Relaxed crystal structures

Ti4GaCN2 (P63/mmc), relaxed in r2SCAN:
{"group": "P6_3/mmc", "cell": {"a": 3.016, "c": 23.082}, "sites": [["Ti", "4e", 0, 0, 0.1567], ["Ti", "4f", "1/3", "2/3", 0.0533], ["Ga", "2c", "1/3", "2/3", 0.25], ["C", "2a", 0, 0, 0], ["N", "4f", "1/3", "2/3", 0.6084]]}

Ta3B4C (P63/mmc), relaxed in r2SCAN:
{"group": "P6_3/mmc", "cell": {"a": 3.095, "c": 18.505}, "sites": [["Ta", "4f", "1/3", "2/3", 0.0729], ["Ta", "2c", "1/3", "2/3", 0.25], ["B", "4e", 0, 0, 0.1618], ["B", "4f", "1/3", "2/3", 0.6602], ["C", "2a", 0, 0, 0]]}

V3B4C (P63/mmc), relaxed in r2SCAN:
{"group": "P6_3/mmc", "cell": {"a": 2.962, "c": 16.961}, "sites": [["V", "4f", "1/3", "2/3", 0.0706], ["V", "2c", "1/3", "2/3", 0.25], ["B", "4e", 0, 0, 0.1618], ["B", "4f", "1/3", "2/3", 0.6598], ["C", "2a", 0, 0, 0]]}

Ta2VB4C (P63/mmc), relaxed in r2SCAN:
{"group": "P6_3/mmc", "cell": {"a": 3.058, "c": 17.974}, "sites": [["Ta", "4f", "1/3", "2/3", 0.0756], ["V", "2c", "1/3", "2/3", 0.25], ["B", "4e", 0, 0, 0.1679], ["B", "4f", "1/3", "2/3", 0.6665], ["C", "2a", 0, 0, 0]]}

Ti2Mo2AlC3 (P63/mmc), relaxed in r2SCAN:
{"group": "P6_3/mmc", "cell": {"a": 3.012, "c": 23.611}, "sites": [["Mo", "4e", 0, 0, 0.1583], ["Ti", "4f", "1/3", "2/3", 0.0534], ["Al", "2c", "1/3", "2/3", 0.25], ["C", "2a", 0, 0, 0], ["C", "4f", "1/3", "2/3", 0.6075]]}

TiW2B4C (P63/mmc), relaxed in r2SCAN:
{"group": "P6_3/mmc", "cell": {"a": 3.01, "c": 18.42}, "sites": [["Ti", "2a", 0, 0, 0], ["W", "4e", 0, 0, 0.1744], ["B", "4f", "1/3", "2/3", 0.0886], ["B", "4f", "1/3", "2/3", 0.5849], ["C", "2c", "1/3", "2/3", 0.25]]}

Ta2VB4C (R-3m), relaxed in r2SCAN:
{"group": "R-3m", "cell": {"a": 3.071, "c": 53.573}, "sites": [["Ta", "3a", 0, 0, 0], ["Ta", "3b", 0, 0, 0.5], ["Ta", "6c", 0, 0, 0.1174], ["V", "6c", 0, 0, 0.0586], ["C", "6c", 0, 0, 0.191], ["B", "6c", 0, 0, 0.3641], ["B", "6c", 0, 0, 0.3024], ["B", "6c", 0, 0, 0.4197], ["B", "6c", 0, 0, 0.2469]]}

Ta3B4C (R-3m), relaxed in r2SCAN:
{"group": "R-3m", "cell": {"a": 3.104, "c": 55.262}, "sites": [["Ta", "3a", 0, 0, 0], ["Ta", "3b", 0, 0, 0.5], ["Ta", "6c", 0, 0, 0.1194], ["Ta", "6c", 0, 0, 0.0595], ["C", "6c", 0, 0, 0.19], ["B", "6c", 0, 0, 0.3631], ["B", "6c", 0, 0, 0.3035], ["B", "6c", 0, 0, 0.4227], ["B", "6c", 0, 0, 0.2439]]}

Ta2VB4C (R-3m), relaxed in r2SCAN:
{"group": "R-3m", "cell": {"a": 3.055, "c": 27.005}, "sites": [["V", "3a", 0, 0, 0], ["Ta", "6c", 0, 0, 0.1163], ["C", "3b", 0, 0, 0.5], ["B", "6c", 0, 0, 0.3885], ["B", "6c", 0, 0, 0.2781]]}
